Relaxed structures from a DFT study of the reaction O-Zr(NMe2)3* → O-Zr(NMe2)(NMeCH2)* + HNMe2 (hydrogen transfer between ligands; following O-H* + Zr(NMe2)4 → O-Zr(NMe2)3* + HNMe2; the grafted Zr is bonded to one O and one OH of the surface) on α-cristobalite SiO2(101) with 4.9 single silanols per nm²

They can include metastable forms and reference structures, such as a clean host or a free molecule. Learned potentials proposed many of the starting structures, and made any amorphous part.

A slab (C4H26N2O64Si32Zr), relaxed in r2SCAN+rVV10 with the first 40 atoms held:
129
Lattice="12.8567 0 0 -2.0524 12.6918 0 0 0 25" pbc="T T F"
H 7.08 2.814 6
H 3.353 5.987 6
H -0.375 9.16 6
H 8.755 12.333 6
H 1.73 0.184 6.474
H 10.859 3.357 6.474
H 7.132 6.53 6.474
H 3.405 9.703 6.474
O 5.86 1.102 7.332
O 2.133 4.275 7.332
O 11.262 7.448 7.332
O 7.535 10.621 7.332
Si 6.589 2.542 7.355
Si 2.862 5.715 7.355
Si -0.866 8.888 7.355
Si 8.264 12.061 7.355
Si 2.254 0.295 7.843
O 9.267 0.518 7.774
Si 11.383 3.467 7.843
O 5.539 3.691 7.774
Si 7.656 6.64 7.843
O 1.812 6.864 7.774
Si 3.929 9.813 7.843
O 10.941 10.037 7.774
O 0 2.816 7.898
O 9.129 5.989 7.898
O 5.402 9.162 7.898
O 1.675 12.335 7.898
Si 5.232 0.017 8.345
O 2.383 1.84 8.29
Si 1.505 3.19 8.345
O 11.512 5.013 8.29
Si 10.634 6.363 8.345
O 7.785 8.186 8.29
Si 6.907 9.536 8.345
O 4.058 11.358 8.29
O 7.806 2.577 8.414
O 4.078 5.75 8.414
O 0.351 8.923 8.414
O 9.481 12.096 8.414
Si 9.107 1.722 8.843
O 10.406 2.678 8.864
Si 5.378 4.893 8.854
O 6.68 5.849 8.862
Si 1.65 8.068 8.859
O 2.957 9.017 8.861
Si 10.778 11.236 8.851
O -0.777 12.192 8.863
O 5.321 0.655 9.817
O 1.525 3.79 9.848
O 10.644 6.995 9.828
O 6.874 10.187 9.829
O 8.925 1.133 10.338
O 10.546 10.644 10.333
O 5.2 4.322 10.354
O 1.457 7.524 10.367
O 1.704 11.687 11.11
Si 4.508 0.417 11.182
O 9.146 5.359 11.245
O -0.014 2.19 11.268
Si 0.861 3.557 11.301
Si 9.963 6.761 11.265
O 5.473 8.497 11.266
Si 6.236 9.92 11.283
O 3.541 1.675 11.419
O -0.097 4.819 11.629
O 8.958 7.979 11.598
O 5.185 11.097 11.694
Si 9.38 1.37 11.869
Si 5.62 4.517 11.905
Si 1.902 7.78 11.909
Si 11.056 10.857 11.857
O -0.334 10.242 12.052
O 10.822 0.739 12.19
O 9.481 2.934 12.24
O 7.1 3.929 12.2
O 3.363 7.141 12.173
O -1.699 12.429 12.206
O 5.711 6.079 12.306
O 2.034 9.339 12.282
O 5.635 0.436 12.391
Si 12.385 1.106 12.389
Si 8.653 4.314 12.386
O 11.115 6.75 12.397
Si 4.914 7.479 12.411
O 7.416 9.975 12.385
Si 1.188 10.733 12.356
O 1.984 3.477 12.466
Si 3.341 2.615 12.747
Si 8.734 9.105 12.743
Si 4.958 12.317 12.712
O 8.268 0.617 12.787
O 4.582 3.69 12.824
Si -0.384 5.945 12.757
O 0.84 6.993 12.849
O 10.01 10.089 12.832
O 1.409 11.54 13.694
O -0.213 1.722 13.874
O 8.915 4.965 13.858
O 5.147 8.177 13.866
O 3.287 1.694 14.036
H 0.685 1.606 14.21
H 9.836 4.958 14.155
O -0.734 5.231 14.181
H 6.059 8.188 14.185
O 8.365 8.394 14.162
O 4.585 11.802 14.246
H -0.262 4.423 14.402
H 8.779 7.548 14.36
H 4.558 10.853 14.429
H 5.769 2.722 14.576
Zr 4.578 0.213 14.84
H 8.031 2.051 14.757
N 5.982 1.971 15.227
C 7.388 2.043 15.635
H 0.699 10.446 15.715
H 7.637 1.166 16.233
H 7.575 2.939 16.232
C 4.976 1.894 16.304
H 4.335 2.771 16.339
N 2.395 11.502 16.335
C 1.407 10.463 16.541
H 1.881 9.472 16.608
H 4.167 12.232 17.215
H 5.462 1.715 17.262
C 3.347 11.538 17.424
H 0.851 10.62 17.477
H 3.796 10.547 17.587
H 2.889 11.854 18.374

A slab (C4H26N2O64Si32Zr), relaxed in r2SCAN+rVV10 with the first 40 atoms held:
129
Lattice="12.8567 0 0 -2.0524 12.6918 0 0 0 25" pbc="T T F"
H 7.08 2.814 6
H 3.353 5.987 6
H -0.375 9.16 6
H 8.755 12.333 6
H 1.73 0.184 6.474
H 10.859 3.357 6.474
H 7.132 6.53 6.474
H 3.405 9.703 6.474
O 5.86 1.102 7.332
O 2.133 4.275 7.332
O 11.262 7.448 7.332
O 7.535 10.621 7.332
Si 6.589 2.542 7.355
Si 2.862 5.715 7.355
Si -0.866 8.888 7.355
Si 8.264 12.061 7.355
Si 2.254 0.295 7.843
O 9.267 0.518 7.774
Si 11.383 3.467 7.843
O 5.539 3.691 7.774
Si 7.656 6.64 7.843
O 1.812 6.864 7.774
Si 3.929 9.813 7.843
O 10.941 10.037 7.774
O 0 2.816 7.898
O 9.129 5.989 7.898
O 5.402 9.162 7.898
O 1.675 12.335 7.898
Si 5.232 0.017 8.345
O 2.383 1.84 8.29
Si 1.505 3.19 8.345
O 11.512 5.013 8.29
Si 10.634 6.363 8.345
O 7.785 8.186 8.29
Si 6.907 9.536 8.345
O 4.058 11.358 8.29
O 7.806 2.577 8.414
O 4.078 5.75 8.414
O 0.351 8.923 8.414
O 9.481 12.096 8.414
Si 9.104 1.719 8.851
O 10.406 2.674 8.865
Si 5.378 4.894 8.852
O 6.681 5.849 8.863
Si 1.649 8.067 8.856
O 2.957 9.016 8.862
Si 10.78 11.237 8.854
O -0.778 12.196 8.862
O 5.301 0.666 9.812
O 10.649 6.995 9.828
O 6.896 10.187 9.825
O 1.528 3.781 9.853
O 10.583 10.655 10.348
O 8.898 1.145 10.35
O 5.185 4.339 10.355
O 1.443 7.517 10.36
O 1.682 11.682 11.095
Si 4.504 0.405 11.18
O 9.176 5.334 11.239
O 5.471 8.498 11.239
O -0.026 2.18 11.261
Si 0.853 3.544 11.3
Si 9.971 6.747 11.264
Si 6.241 9.921 11.27
O 3.539 1.657 11.462
O -0.102 4.808 11.625
O 8.955 7.957 11.597
O 5.192 11.101 11.65
Si 9.344 1.354 11.892
Si 5.615 4.54 11.902
Si 1.899 7.766 11.898
Si 11.06 10.866 11.886
O 3.363 7.13 12.145
O -0.325 10.278 12.139
O 10.798 0.728 12.173
O 7.094 3.947 12.167
O 9.452 2.915 12.282
O 5.718 6.1 12.316
O 2.036 9.326 12.268
O -1.72 12.438 12.25
O 5.634 0.399 12.372
Si 12.35 1.112 12.388
Si 8.646 4.31 12.386
O 11.125 6.751 12.396
Si 4.907 7.492 12.389
O 7.411 9.954 12.383
Si 1.221 10.734 12.365
O 1.965 3.456 12.478
Si 8.731 9.086 12.741
Si 4.945 12.274 12.727
O 8.259 0.572 12.818
Si 3.347 2.637 12.756
O 4.558 3.734 12.816
Si -0.382 5.933 12.756
O 0.846 6.979 12.848
O 10.003 10.076 12.83
O 1.552 11.535 13.69
O 8.889 4.998 13.846
O 5.104 8.225 13.836
O -0.281 1.764 13.868
O 3.319 1.759 14.087
H 0.604 1.642 14.232
H 9.801 4.968 14.168
O -0.72 5.21 14.179
H 6.012 8.258 14.167
O 8.375 8.365 14.159
H 4.434 10.64 14.192
O 4.543 11.603 14.19
H 6.694 2.47 14.268
H -0.326 4.346 14.334
H 8.712 7.473 14.296
Zr 4.636 0.298 14.792
C 6.391 1.722 15
H 7.259 1.346 15.544
H 4.82 2.929 15.521
N 5.369 2.188 15.941
H 0.383 11.165 15.971
N 2.252 11.941 16.507
C 1.112 11.091 16.778
H 1.412 10.037 16.864
H 4.182 12.36 17.228
C 5.775 2.568 17.292
H 6.367 3.489 17.288
C 3.27 11.833 17.527
H 6.384 1.776 17.723
H 3.551 10.783 17.696
H 0.617 11.37 17.719
H 4.894 2.705 17.92
H 2.946 12.247 18.494

A slab (C4H26N2O64Si32Zr), relaxed in r2SCAN+rVV10 with the first 40 atoms held:
129
Lattice="12.8567 0 0 -2.0524 12.6918 0 0 0 25" pbc="T T F"
H 7.08 2.814 6
H 3.353 5.987 6
H -0.375 9.16 6
H 8.755 12.333 6
H 1.73 0.184 6.474
H 10.859 3.357 6.474
H 7.132 6.53 6.474
H 3.405 9.703 6.474
O 5.86 1.102 7.332
O 2.133 4.275 7.332
O 11.262 7.448 7.332
O 7.535 10.621 7.332
Si 6.589 2.542 7.355
Si 2.862 5.715 7.355
Si -0.866 8.888 7.355
Si 8.264 12.061 7.355
Si 2.254 0.295 7.843
O 9.267 0.518 7.774
Si 11.383 3.467 7.843
O 5.539 3.691 7.774
Si 7.656 6.64 7.843
O 1.812 6.864 7.774
Si 3.929 9.813 7.843
O 10.941 10.037 7.774
O 0 2.816 7.898
O 9.129 5.989 7.898
O 5.402 9.162 7.898
O 1.675 12.335 7.898
Si 5.232 0.017 8.345
O 2.383 1.84 8.29
Si 1.505 3.19 8.345
O 11.512 5.013 8.29
Si 10.634 6.363 8.345
O 7.785 8.186 8.29
Si 6.907 9.536 8.345
O 4.058 11.358 8.29
O 7.806 2.577 8.414
O 4.078 5.75 8.414
O 0.351 8.923 8.414
O 9.481 12.096 8.414
Si 9.104 1.719 8.851
O 10.406 2.674 8.865
Si 5.378 4.894 8.852
O 6.681 5.849 8.863
Si 1.649 8.067 8.856
O 2.957 9.016 8.862
Si 10.78 11.236 8.854
O -0.778 12.196 8.862
O 5.302 0.666 9.812
O 10.649 6.995 9.828
O 6.896 10.188 9.825
O 1.527 3.781 9.853
O 10.583 10.655 10.348
O 8.898 1.146 10.351
O 5.185 4.338 10.354
O 1.444 7.517 10.36
O 1.681 11.683 11.096
Si 4.504 0.405 11.18
O 9.177 5.333 11.24
O 5.47 8.499 11.238
O -0.026 2.18 11.262
Si 0.853 3.545 11.3
Si 9.972 6.747 11.264
Si 6.24 9.922 11.269
O 3.54 1.659 11.46
O -0.102 4.808 11.626
O 8.955 7.957 11.597
O 5.192 11.102 11.649
Si 9.343 1.353 11.892
Si 5.615 4.54 11.901
Si 1.899 7.767 11.898
Si 11.06 10.866 11.886
O 3.363 7.13 12.146
O -0.325 10.278 12.139
O 10.798 0.728 12.173
O 7.095 3.947 12.166
O 9.452 2.914 12.283
O 5.719 6.1 12.313
O 2.036 9.327 12.268
O -1.72 12.438 12.251
O 5.633 0.4 12.373
Si 12.35 1.112 12.389
Si 8.647 4.31 12.386
O 11.125 6.752 12.396
Si 4.908 7.493 12.388
O 7.411 9.955 12.383
Si 1.22 10.735 12.366
O 1.965 3.457 12.477
Si 8.73 9.086 12.74
Si 4.944 12.274 12.728
O 8.259 0.571 12.819
Si 3.347 2.638 12.755
O 4.559 3.735 12.816
Si -0.382 5.934 12.756
O 0.847 6.979 12.848
O 10.002 10.076 12.829
O 1.551 11.536 13.691
O 8.888 4.999 13.846
O 5.107 8.223 13.835
O -0.281 1.764 13.868
O 3.318 1.758 14.085
H 0.604 1.642 14.231
H 9.8 4.969 14.168
O -0.72 5.212 14.179
H 6.016 8.259 14.164
O 8.373 8.365 14.158
H 4.433 10.638 14.189
O 4.541 11.601 14.189
H 6.707 2.459 14.271
H -0.326 4.347 14.335
H 8.709 7.473 14.294
Zr 4.635 0.301 14.792
C 6.397 1.717 15.004
H 4.831 2.938 15.512
H 7.26 1.34 15.555
N 5.37 2.192 15.935
H 0.355 11.225 15.979
N 2.245 11.952 16.511
C 1.082 11.136 16.787
H 1.352 10.074 16.879
H 4.185 12.326 17.227
C 5.767 2.565 17.291
H 6.385 3.469 17.293
C 3.262 11.822 17.529
H 6.345 1.757 17.735
H 3.517 10.766 17.7
H 0.594 11.435 17.725
H 4.88 2.73 17.904
H 2.95 12.246 18.495

A slab (C4H26N2O64Si32Zr), relaxed in r2SCAN+rVV10 with the first 40 atoms held:
129
Lattice="12.8567 0 0 -2.0524 12.6918 0 0 0 25" pbc="T T F"
H 7.08 2.814 6
H 3.353 5.987 6
H -0.375 9.16 6
H 8.755 12.333 6
H 1.73 0.184 6.474
H 10.859 3.357 6.474
H 7.132 6.53 6.474
H 3.405 9.703 6.474
O 5.86 1.102 7.332
O 2.133 4.275 7.332
O 11.262 7.448 7.332
O 7.535 10.621 7.332
Si 6.589 2.542 7.355
Si 2.862 5.715 7.355
Si -0.866 8.888 7.355
Si 8.264 12.061 7.355
Si 2.254 0.294 7.843
O 9.266 0.518 7.774
Si 11.383 3.467 7.843
O 5.539 3.691 7.774
Si 7.656 6.64 7.843
O 1.812 6.864 7.774
Si 3.929 9.813 7.843
O 10.942 10.037 7.774
O 0 2.816 7.898
O 9.129 5.989 7.898
O 5.402 9.162 7.898
O 1.675 12.335 7.898
Si 5.232 0.017 8.345
O 2.383 1.84 8.29
Si 1.505 3.19 8.345
O 11.512 5.013 8.29
Si 10.634 6.363 8.345
O 7.785 8.186 8.29
Si 6.907 9.536 8.345
O 4.058 11.358 8.29
O 7.806 2.577 8.414
O 4.078 5.75 8.414
O 0.351 8.923 8.414
O 9.48 12.096 8.414
Si 9.104 1.719 8.852
O 10.406 2.673 8.865
Si 5.378 4.894 8.852
O 6.681 5.849 8.863
Si 1.649 8.067 8.857
O 2.957 9.016 8.862
Si 10.78 11.237 8.855
O -0.778 12.196 8.862
O 5.302 0.667 9.811
O 10.649 6.995 9.828
O 6.897 10.188 9.824
O 1.528 3.782 9.852
O 10.582 10.656 10.349
O 8.897 1.146 10.351
O 5.185 4.339 10.355
O 1.445 7.518 10.361
O 1.682 11.684 11.096
Si 4.505 0.406 11.18
O 9.177 5.333 11.241
O 5.471 8.499 11.238
O -0.026 2.181 11.261
Si 0.854 3.546 11.3
Si 9.972 6.748 11.265
Si 6.241 9.922 11.269
O 3.541 1.66 11.46
O -0.101 4.81 11.625
O 8.955 7.957 11.598
O 5.192 11.102 11.649
Si 9.343 1.353 11.893
Si 5.615 4.54 11.901
Si 1.899 7.768 11.9
Si 11.06 10.867 11.886
O 3.364 7.132 12.148
O -0.325 10.28 12.137
O 10.798 0.728 12.171
O 7.095 3.947 12.166
O 9.452 2.914 12.284
O 5.719 6.1 12.313
O 2.036 9.328 12.269
O -1.72 12.439 12.25
O 5.635 0.402 12.371
Si 12.349 1.113 12.388
Si 8.646 4.31 12.386
O 11.126 6.752 12.396
Si 4.909 7.493 12.388
O 7.411 9.955 12.382
Si 1.221 10.736 12.366
O 1.966 3.458 12.477
Si 8.731 9.087 12.74
Si 4.944 12.274 12.728
O 8.259 0.571 12.82
Si 3.348 2.639 12.755
O 4.56 3.735 12.817
Si -0.381 5.934 12.756
O 0.847 6.981 12.849
O 10.003 10.077 12.83
O 1.55 11.539 13.691
O 8.887 4.998 13.847
O 5.11 8.224 13.836
O -0.284 1.766 13.868
O 3.317 1.758 14.084
H 0.601 1.643 14.233
H 9.797 4.968 14.171
O -0.719 5.211 14.179
H 6.019 8.259 14.164
O 8.374 8.367 14.159
H 4.43 10.638 14.188
O 4.54 11.601 14.189
H 6.706 2.457 14.273
H -0.327 4.346 14.334
H 8.71 7.475 14.296
Zr 4.634 0.303 14.794
C 6.397 1.715 15.008
H 4.834 2.943 15.513
H 7.261 1.344 15.561
N 5.367 2.193 15.936
H 0.339 11.259 15.979
N 2.24 11.955 16.512
C 1.063 11.159 16.788
H 1.314 10.092 16.883
H 4.185 12.303 17.227
C 5.76 2.558 17.295
H 6.385 3.456 17.304
C 3.256 11.808 17.528
H 6.329 1.743 17.738
H 3.5 10.748 17.694
H 0.579 11.469 17.725
H 4.872 2.726 17.904
H 2.951 12.231 18.497

A slab (C4H26N2O64Si32Zr), relaxed in r2SCAN+rVV10 with the first 40 atoms held:
129
Lattice="12.8567 0 0 -2.0524 12.6918 0 0 0 25" pbc="T T F"
H 7.08 2.814 6
H 3.353 5.987 6
H -0.375 9.16 6
H 8.755 12.333 6
H 1.73 0.184 6.474
H 10.859 3.357 6.474
H 7.132 6.53 6.474
H 3.405 9.703 6.474
O 5.86 1.102 7.332
O 2.133 4.275 7.332
O 11.262 7.448 7.332
O 7.535 10.621 7.332
Si 6.589 2.542 7.355
Si 2.862 5.715 7.355
Si -0.866 8.888 7.355
Si 8.264 12.061 7.355
Si 2.254 0.295 7.843
O 9.267 0.518 7.774
Si 11.383 3.467 7.843
O 5.539 3.691 7.774
Si 7.656 6.64 7.843
O 1.812 6.864 7.774
Si 3.929 9.813 7.843
O 10.941 10.037 7.774
O 0 2.816 7.898
O 9.129 5.989 7.898
O 5.402 9.162 7.898
O 1.675 12.335 7.898
Si 5.232 0.017 8.345
O 2.383 1.84 8.29
Si 1.505 3.19 8.345
O 11.512 5.013 8.29
Si 10.634 6.363 8.345
O 7.785 8.186 8.29
Si 6.907 9.536 8.345
O 4.058 11.358 8.29
O 7.806 2.577 8.414
O 4.078 5.75 8.414
O 0.351 8.923 8.414
O 9.481 12.096 8.414
Si 9.107 1.722 8.843
O 10.406 2.678 8.864
Si 5.379 4.893 8.854
O 6.68 5.849 8.862
Si 1.65 8.068 8.859
O 2.957 9.017 8.861
Si 10.778 11.236 8.851
O -0.777 12.192 8.863
O 5.322 0.654 9.818
O 1.525 3.788 9.849
O 10.644 6.995 9.828
O 6.876 10.187 9.829
O 8.92 1.133 10.336
O 10.546 10.646 10.334
O 5.202 4.323 10.355
O 1.456 7.524 10.367
O 1.705 11.684 11.108
Si 4.509 0.414 11.183
O 9.15 5.355 11.245
O -0.013 2.187 11.269
Si 0.863 3.554 11.303
Si 9.964 6.759 11.265
O 5.475 8.494 11.263
Si 6.238 9.917 11.282
O 3.543 1.672 11.421
O -0.094 4.816 11.633
O 8.958 7.975 11.6
O 5.185 11.093 11.691
Si 9.378 1.367 11.866
Si 5.622 4.517 11.905
Si 1.903 7.778 11.909
Si 11.057 10.856 11.859
O -0.333 10.241 12.053
O 10.82 0.732 12.179
O 9.482 2.929 12.241
O 7.103 3.928 12.201
O 3.365 7.14 12.169
O -1.699 12.428 12.211
O 5.713 6.078 12.309
O 2.035 9.338 12.282
O 5.636 0.431 12.392
Si 12.38 1.103 12.388
Si 8.656 4.31 12.386
O 11.117 6.75 12.396
Si 4.915 7.478 12.409
O 7.416 9.971 12.385
Si 1.19 10.732 12.355
O 1.985 3.471 12.469
Si 3.345 2.613 12.749
Si 8.735 9.103 12.744
Si 4.959 12.311 12.711
O 8.267 0.612 12.786
O 4.583 3.689 12.823
Si -0.382 5.944 12.757
O 0.843 6.991 12.85
O 10.011 10.086 12.832
O 1.412 11.54 13.692
O -0.233 1.721 13.875
O 8.919 4.961 13.859
O 5.145 8.18 13.863
O 3.297 1.694 14.039
H 0.661 1.603 14.222
H 9.841 4.956 14.154
O -0.735 5.234 14.184
H 6.056 8.186 14.186
O 8.368 8.393 14.164
O 4.587 11.792 14.244
H -0.263 4.427 14.408
H 8.787 7.551 14.366
H 4.558 10.843 14.423
H 5.785 2.711 14.575
Zr 4.585 0.21 14.839
H 8.052 2.034 14.76
N 5.999 1.962 15.226
C 7.405 2.038 15.635
H 0.682 10.465 15.716
H 7.651 1.169 16.245
H 7.59 2.942 16.222
C 4.992 1.888 16.304
H 4.357 2.77 16.343
N 2.391 11.501 16.335
C 1.391 10.474 16.541
H 1.852 9.477 16.608
H 4.174 12.206 17.214
H 5.479 1.702 17.26
C 3.338 11.533 17.428
H 0.837 10.637 17.478
H 3.767 10.535 17.606
H 2.882 11.87 18.371
